Relaxed crystal structures

Rb2LiP (Cmcm), relaxed in HSEsol:
{"group": "Cmcm", "cell": {"a": 10.286, "b": 7.938, "c": 6.016}, "sites": [["Rb", "8g", 0.1669, 0.3651, 0.25], ["Li", "4a", 0, 0, 0], ["P", "4c", 0, 0.766, 0.25]]}

LiPN2 (I-42d), relaxed in HSEsol:
{"group": "I-42d", "cell": {"a": 4.499, "c": 7.203}, "sites": [["P", "4a", 0, 0, 0], ["Li", "4b", 0, 0, 0.5], ["N", "8d", 0.1692, 0.25, 0.125]]}

LiTaN2 (R-3m), relaxed in HSEsol:
{"group": "R-3m", "cell": {"a": 3.062, "c": 15.025}, "sites": [["Li", "3a", 0, 0, 0], ["Ta", "3b", 0, 0, 0.5], ["N", "6c", 0, 0, 0.2392]]}

LiCuO2 (C2/m), relaxed in HSEsol:
{"group": "C2/m", "cell": {"a": 5.663, "b": 2.662, "c": 5.58, "beta": 121.1}, "sites": [["Cu", "2a", 0, 0, 0], ["Li", "2d", 0, 0.5, 0.5], ["O", "4i", 0.3207, 0, 0.7539]]}

LiCuO2 (P21/c), relaxed in HSEsol:
{"group": "P2_1/c", "cell": {"a": 4.81, "b": 6.11, "c": 4.898, "beta": 102.86}, "sites": [["Cu", "4e", 0.2282, 0.8719, 0.9927], ["Li", "4e", 0.7284, 0.8837, 0.4884], ["O", "4e", 0.4387, 0.675, 0.2311], ["O", "4e", 1.0108, 0.0753, 0.7787]]}

LiMoO2 (P-1), relaxed in HSEsol:
{"group": "P-1", "cell": {"a": 5.588, "b": 5.686, "c": 5.426, "alpha": 74.37, "beta": 74.71, "gamma": 60.07}, "sites": [["Mo", "2i", 0.2536, 0.2097, -0.0065], ["Mo", "2i", 0.2161, 0.7767, 0.0013], ["Li", "1b", 0, 0, 0.5], ["Li", "1f", 0.5, 0, 0.5], ["Li", "1g", 0, 0.5, 0.5], ["Li", "1h", 0.5, 0.5, 0.5], ["O", "2i", 0.8679, 0.8805, 0.283], ["O", "2i", 0.3739, 0.8566, 0.263], ["O", "2i", 0.8763, 0.3879, 0.2363], ["O", "2i", 0.3791, 0.3743, 0.2108]]}

LiMoO2 (F-43m), relaxed in HSEsol:
{"group": "F-43m", "cell": {"a": 8.241}, "sites": [["Mo", "16e", 0.1097, 0.1097, 0.1097], ["Li", "16e", 0.6219, 0.6219, 0.6219], ["O", "16e", 0.8644, 0.8644, 0.8644], ["O", "16e", 0.3681, 0.3681, 0.3681]]}

LiWO2 (F-43m), relaxed in r2SCAN:
{"group": "F-43m", "cell": {"a": 8.374}, "sites": [["W", "16e", 0.11, 0.11, 0.11], ["Li", "16e", 0.6242, 0.6242, 0.6242], ["O", "16e", 0.8626, 0.8626, 0.8626], ["O", "16e", 0.3678, 0.3678, 0.3678]]}

LiCuO2 (I41/a), relaxed in HSEsol:
{"group": "I4_1/a", "origin": 2, "cell": {"a": 6.119, "c": 7.585}, "sites": [["Cu", "8c", 0, 0, 0], ["Li", "8d", 0, 0, 0.5], ["O", "16f", 0.2348, 0.1856, 0.0169]]}
